Relaxed surfaces of TlCu4Se3 (P4/mmm)

Miller indices refer to the conventional cell with roughly a = 3.9 Å, c = 10.1 Å. A slab's termination, or an adsorbate's site, needn't be the most stable one. Unless it was free, the lattice is the bulk crystal's, which may come from another functional.

A (001) slab (8 Cu, 6 Se and 2 Tl atoms), relaxed in r2SCAN+rVV10 with the first 8 atoms held:
16
Lattice="3.8699 0 0 0 3.8699 0 0 0 32.6419" pbc="T T F"
Se 0 0 12.259
Cu 1.935 0 13.89
Cu 0 1.935 13.89
Se 1.935 1.935 15.325
Tl 0 0 17.317
Se 1.935 1.935 19.309
Cu 1.935 0 20.744
Cu 0 1.935 20.744
Tl 0 0 7.59
Se 1.935 1.935 9.127
Cu 1.935 0 10.672
Cu 0 1.935 10.672
Se 0 0 22.359
Cu 1.935 0 24.054
Cu 0 1.935 24.054
Se 1.935 1.935 25.422
